Relaxed structures: P63/mmc TaS2(0001) on Cmcm Hf3AlN(001)

12 cells of TaS2(0001) on 6 of Hf3AlN(001), with [11-20] along [510]; the film is strained by +1.0% and −3.4% in the plane and +0.9% along its normal. The learned potential PET-MAD placed the film on the substrate, for up to three pairs of terminations. DFT then relaxed up to 6 Å on each side of the interface, with the rest of the substrate held and the rest of the film rigid, and the same atoms of each slab alone.

The interface (18 Al, 54 Hf, 18 N, 48 S and 24 Ta atoms), relaxed in r2SCAN+rVV10:
162
Lattice="8.237 5.6627 0 -3.2948 11.3254 0 0 0 36" pbc="T T F"
Al 0.001 2.787 6.576
Al 3.296 2.787 6.576
Al -1.646 8.45 6.576
Al 1.649 8.45 6.576
Al 4.944 8.45 6.576
Al 3.296 14.112 6.576
Hf 1.646 5.165 6.817
Hf 4.941 5.165 6.817
Hf -0.001 10.828 6.817
Hf 3.294 10.828 6.817
Hf 6.588 10.828 6.817
Hf 4.941 16.491 6.817
Hf 1.646 1.46 8.541
Hf -0.001 7.123 8.541
Hf 3.294 7.123 8.541
Hf 6.588 7.123 8.541
Hf 1.646 12.785 8.541
Hf 4.941 12.785 8.541
N 1.647 5.649 8.945
N 4.941 5.649 8.945
N -0.001 11.312 8.945
N 3.294 11.312 8.945
N 6.589 11.312 8.945
N 4.941 16.974 8.945
Hf -0.001 4.194 9.28
Hf 3.294 4.194 9.28
Hf -1.648 9.857 9.28
Hf 1.646 9.857 9.28
Hf 4.941 9.857 9.28
Hf 3.294 15.519 9.28
Hf 0.001 0.471 11.116
Al 1.649 2.783 11.127
Hf -1.647 6.134 11.116
Hf 1.648 6.134 11.116
Hf 4.943 6.134 11.116
Al 0.001 8.445 11.127
Al 3.296 8.445 11.127
Al 6.591 8.445 11.127
Hf 0.001 11.796 11.116
Hf 3.295 11.796 11.116
Al 1.649 14.108 11.127
Al 4.944 14.108 11.127
Hf 0 4.207 12.953
Hf 3.295 4.207 12.953
Hf -1.647 9.87 12.953
Hf 1.647 9.87 12.953
Hf 4.942 9.87 12.953
Hf 3.295 15.532 12.953
N 0 0 13.325
N -1.647 5.663 13.325
N 1.647 5.663 13.325
N 4.942 5.663 13.325
N 0 11.325 13.325
N 3.295 11.325 13.325
Hf 1.647 1.447 13.691
Hf -0.001 7.109 13.704
Hf 3.295 7.114 13.686
Hf 1.636 12.79 13.738
Hf 4.954 12.788 13.742
Hf 6.594 7.131 13.768
Hf 1.657 5.224 15.524
Hf 4.926 5.186 15.523
Hf -0.037 10.843 15.511
Hf 3.318 10.811 15.487
Hf 6.601 10.789 15.539
Hf 4.962 16.474 15.522
Al 0.097 2.831 15.629
Al 3.233 2.827 15.621
Al 1.655 8.42 15.637
Al -1.594 8.482 15.634
Al 3.279 14.206 15.578
Al 4.877 8.483 15.672
Hf 4.91 12.733 17.368
Hf 6.643 7.123 17.45
Hf 1.637 12.818 17.46
N 1.727 5.573 17.602
N -1.647 5.693 17.647
N 4.957 5.746 17.581
N 0.027 11.256 17.627
N 3.25 11.276 17.611
Hf 1.659 1.346 17.749
N 4.933 16.911 17.669
Hf 0.021 7.097 17.763
Hf 3.285 7.1 17.873
Hf 1.641 9.944 17.994
Hf 0.072 4.226 18.134
Hf 3.339 4.159 18.137
Hf 3.218 15.601 18.127
Hf -1.772 9.757 18.223
Hf 5.019 9.972 18.256
S 1.72 3.122 19.916
S 7.198 6.977 20.144
S -1.144 7.906 20.109
S 4.316 8.327 20.092
S 1.433 13.057 20.124
S -1.223 4.539 20.247
S 4.545 4.943 20.201
S 1.556 6.595 20.167
S -1.312 11.256 20.222
S 4.365 11.732 20.201
S 4.232 14.913 20.229
S 1.488 9.773 20.393
Ta 0.887 1.462 21.741
Ta 3.633 3.306 21.725
Ta 0.769 4.758 21.711
Ta 3.508 6.607 21.723
Ta 6.426 5.226 21.753
Ta 6.226 8.492 21.807
Ta -2.18 9.502 21.795
Ta 3.444 9.995 21.803
Ta 0.499 11.434 21.849
Ta 6.167 11.865 21.834
Ta 3.285 13.25 21.797
Ta 0.635 8.07 21.898
S 1.756 3.178 23.249
S -1.071 4.56 23.328
S 4.52 5.022 23.28
S 1.67 6.413 23.32
S 7.27 6.929 23.321
S 4.351 8.306 23.31
S 1.39 13.14 23.334
S 4.148 14.99 23.324
S -1.243 7.913 23.385
S 1.552 9.816 23.385
S -1.401 11.244 23.351
S 4.285 11.685 23.373
S -0.103 2.956 26.3
S 2.643 4.844 26.3
S -0.24 6.259 26.3
S 5.388 6.731 26.3
S 2.505 8.147 26.3
S -0.378 9.562 26.3
S 5.251 10.034 26.3
S 2.368 11.45 26.3
S -0.515 12.866 26.3
S 5.114 13.338 26.3
S 2.231 14.753 26.3
S 4.976 16.641 26.3
Ta 0.898 1.368 27.858
Ta 3.644 3.256 27.858
Ta 0.761 4.671 27.858
Ta 6.39 5.143 27.858
Ta 3.507 6.559 27.858
Ta 0.624 7.974 27.858
Ta 6.252 8.446 27.858
Ta -2.259 9.39 27.858
Ta 3.369 9.862 27.858
Ta 0.487 11.278 27.858
Ta 6.115 11.749 27.858
Ta 3.232 13.165 27.858
S -0.102 2.956 29.43
S 2.644 4.844 29.43
S -0.239 6.259 29.43
S 5.39 6.731 29.43
S 2.507 8.147 29.43
S -0.376 9.562 29.43
S 5.252 10.034 29.43
S 2.369 11.45 29.43
S -0.514 12.866 29.43
S 5.115 13.338 29.43
S 2.232 14.753 29.43
S 4.978 16.641 29.43

The strained slab of P63/mmc TaS2(0001) alone (48 S and 24 Ta atoms), relaxed in r2SCAN+rVV10:
72
Lattice="8.237 5.6627 0 -3.2948 11.3254 0 0 0 22.4" pbc="T T F"
S 1.813 3.187 6.582
S -1.07 4.603 6.582
S 4.559 5.074 6.583
S 1.675 6.49 6.582
S 7.305 6.962 6.582
S -1.206 7.905 6.583
S 4.422 8.377 6.582
S 1.539 9.794 6.582
S -1.345 11.209 6.582
S 4.284 11.68 6.582
S 1.402 13.096 6.583
S 4.147 14.984 6.582
Ta 0.954 1.473 8.152
Ta 3.698 3.361 8.152
Ta 0.817 4.776 8.152
Ta 6.445 5.249 8.152
Ta 3.56 6.664 8.152
Ta 0.679 8.081 8.152
Ta 6.307 8.553 8.152
Ta -2.204 9.494 8.152
Ta 3.425 9.966 8.152
Ta 0.54 11.383 8.152
Ta 6.169 11.855 8.152
Ta 3.288 13.271 8.152
S 1.814 3.189 9.713
S -1.068 4.605 9.713
S 4.56 5.077 9.712
S 1.677 6.492 9.713
S 7.306 6.964 9.712
S -1.205 7.907 9.712
S 4.423 8.379 9.713
S 1.54 9.796 9.713
S -1.343 11.211 9.713
S 4.285 11.683 9.713
S 1.403 13.098 9.712
S 4.149 14.986 9.712
S -0.085 2.993 12.697
S 2.661 4.881 12.697
S -0.222 6.297 12.697
S 5.407 6.769 12.697
S 2.524 8.184 12.697
S -0.359 9.6 12.697
S 5.269 10.072 12.697
S 2.387 11.487 12.697
S -0.497 12.903 12.697
S 5.132 13.375 12.697
S 2.249 14.791 12.697
S 4.995 16.678 12.697
Ta 0.917 1.405 14.255
Ta 3.662 3.293 14.255
Ta 0.78 4.709 14.255
Ta 6.408 5.181 14.255
Ta 3.525 6.596 14.255
Ta 0.642 8.012 14.255
Ta 6.271 8.484 14.255
Ta -2.241 9.427 14.255
Ta 3.388 9.899 14.255
Ta 0.505 11.315 14.255
Ta 6.134 11.787 14.255
Ta 3.251 13.203 14.255
S -0.083 2.993 15.827
S 2.662 4.881 15.827
S -0.22 6.297 15.827
S 5.408 6.769 15.827
S 2.525 8.184 15.827
S -0.358 9.6 15.827
S 5.271 10.072 15.827
S 2.388 11.487 15.827
S -0.495 12.903 15.827
S 5.134 13.375 15.827
S 2.251 14.791 15.827
S 4.996 16.678 15.827

The interface (18 Al, 54 Hf, 18 N, 48 S and 24 Ta atoms), relaxed in r2SCAN+rVV10:
162
Lattice="8.237 5.6627 0 -3.2948 11.3254 0 0 0 35.84" pbc="T T F"
Hf 0.003 4.183 6.542
Hf 3.297 4.183 6.542
Hf -1.645 9.846 6.542
Hf 1.65 9.846 6.542
Hf 4.945 9.846 6.542
Hf 3.298 15.508 6.542
N 1.645 5.598 6.701
N 4.94 5.598 6.701
N -0.002 11.261 6.701
N 3.293 11.261 6.701
N 6.587 11.261 6.701
N 4.94 16.924 6.701
Hf 1.645 1.432 7.147
Hf -0.003 7.094 7.147
Hf 3.292 7.094 7.147
Hf 6.587 7.094 7.147
Hf 1.645 12.757 7.147
Hf 4.94 12.757 7.147
Al 0.007 2.844 9.011
Al 3.301 2.844 9.011
Hf 1.649 5.199 9.031
Hf 4.944 5.199 9.031
Al -1.641 8.507 9.011
Al 1.654 8.507 9.011
Al 4.949 8.507 9.011
Hf 0.002 10.862 9.031
Hf 3.297 10.862 9.031
Hf 6.592 10.862 9.031
Al 3.301 14.17 9.011
Hf 4.944 16.525 9.031
Hf 1.647 1.463 10.882
Hf -0.001 7.125 10.882
Hf 3.294 7.125 10.882
Hf 6.589 7.125 10.882
Hf 1.647 12.788 10.882
Hf 4.942 12.788 10.882
N 0 0 11.232
N -1.647 5.663 11.232
N 1.647 5.663 11.232
N 4.942 5.663 11.232
N 0 11.325 11.232
N 3.295 11.325 11.232
Hf 0 4.207 11.604
Hf 3.295 4.207 11.604
Hf -1.647 9.87 11.604
Hf 1.647 9.87 11.604
Hf 4.942 9.87 11.604
Hf 3.295 15.532 11.604
Hf 0.008 0.483 13.442
Hf -1.648 6.124 13.433
Hf 0.008 11.79 13.441
Al 1.668 2.82 13.462
Hf 1.667 6.127 13.457
Hf 4.94 6.143 13.46
Al 0.009 8.472 13.453
Al 3.286 8.474 13.474
Al 6.596 8.483 13.46
Hf 3.289 11.779 13.454
Al 1.649 14.139 13.466
Al 4.939 14.128 13.456
Hf -1.638 9.892 15.326
Hf 0.042 4.205 15.367
Hf 3.308 4.237 15.389
Hf 1.635 9.854 15.41
Hf 4.929 9.852 15.377
Hf 3.302 15.525 15.365
N 6.59 11.31 15.594
N 1.67 5.665 15.716
N 4.964 5.658 15.694
N -3.286 11.315 15.655
N 0.009 11.313 15.672
N 3.287 11.29 15.691
Hf 0.004 7.107 15.95
Hf 1.648 1.488 15.983
Hf 6.622 7.121 15.99
Hf 3.306 7.156 16.044
Hf 1.655 12.768 15.976
Hf 4.933 12.786 15.984
Al -1.584 8.448 17.835
Hf 6.595 10.964 17.762
Hf 4.971 16.545 17.849
Al -0.011 2.822 17.888
Al 3.4 2.814 17.858
Hf 5.037 5.327 17.925
Al 1.449 8.44 17.921
Hf 3.299 10.849 17.935
Hf -0.102 11.115 17.933
Al 3.255 14.005 17.889
Hf 1.679 5.372 17.985
Al 5.115 8.423 18.025
S 3.309 15.45 19.842
S 0.983 3.644 19.98
S 3.619 5.484 20.024
S 0.914 6.968 20.023
S 6.395 7.416 20.02
S 3.611 8.856 19.965
S -2.128 11.599 19.992
S -1.986 8.305 20.116
S 0.765 10.195 20.084
S 3.51 12.157 20.086
S 0.57 13.529 20.068
S 6.309 10.687 20.18
Ta 0.103 1.871 21.591
Ta 5.569 5.677 21.604
Ta -0.286 11.807 21.644
Ta 5.197 15.6 21.612
Ta 2.847 3.773 21.673
Ta 0 5.22 21.667
Ta 2.75 7.118 21.664
Ta -0.125 8.501 21.697
Ta 5.458 8.963 21.715
Ta 2.628 10.43 21.666
Ta 5.338 12.318 21.726
Ta 2.446 13.712 21.65
S 3.312 15.443 23.136
S 0.954 3.569 23.168
S 3.733 5.496 23.192
S 0.878 6.914 23.22
S 6.487 7.343 23.18
S -2.024 8.386 23.221
S 3.587 8.816 23.221
S 0.735 10.245 23.207
S 6.364 10.687 23.238
S -2.184 11.638 23.16
S 3.438 12.147 23.235
S 0.575 13.516 23.201
S 1.98 1.983 26.159
S -0.903 3.399 26.159
S 4.726 3.871 26.159
S 1.843 5.287 26.159
S 7.472 5.759 26.159
S -1.04 6.702 26.159
S 4.589 7.174 26.159
S 1.706 8.59 26.159
S -1.177 10.006 26.159
S 4.451 10.477 26.159
S 1.569 11.893 26.159
S 4.314 13.781 26.159
Ta 0.099 1.811 27.717
Ta 2.844 3.699 27.717
Ta -0.038 5.114 27.717
Ta 5.59 5.586 27.717
Ta 2.707 7.002 27.717
Ta -0.176 8.417 27.717
Ta 5.453 8.889 27.717
Ta 2.57 10.305 27.717
Ta -0.313 11.721 27.717
Ta 5.316 12.193 27.717
Ta 2.433 13.608 27.717
Ta 5.178 15.496 27.717
S 1.982 1.983 29.289
S -0.901 3.399 29.289
S 4.727 3.871 29.289
S 1.844 5.287 29.289
S 7.473 5.759 29.289
S -1.038 6.702 29.289
S 4.59 7.174 29.289
S 1.707 8.59 29.289
S -1.176 10.006 29.289
S 4.453 10.477 29.289
S 1.57 11.893 29.289
S 4.316 13.781 29.289
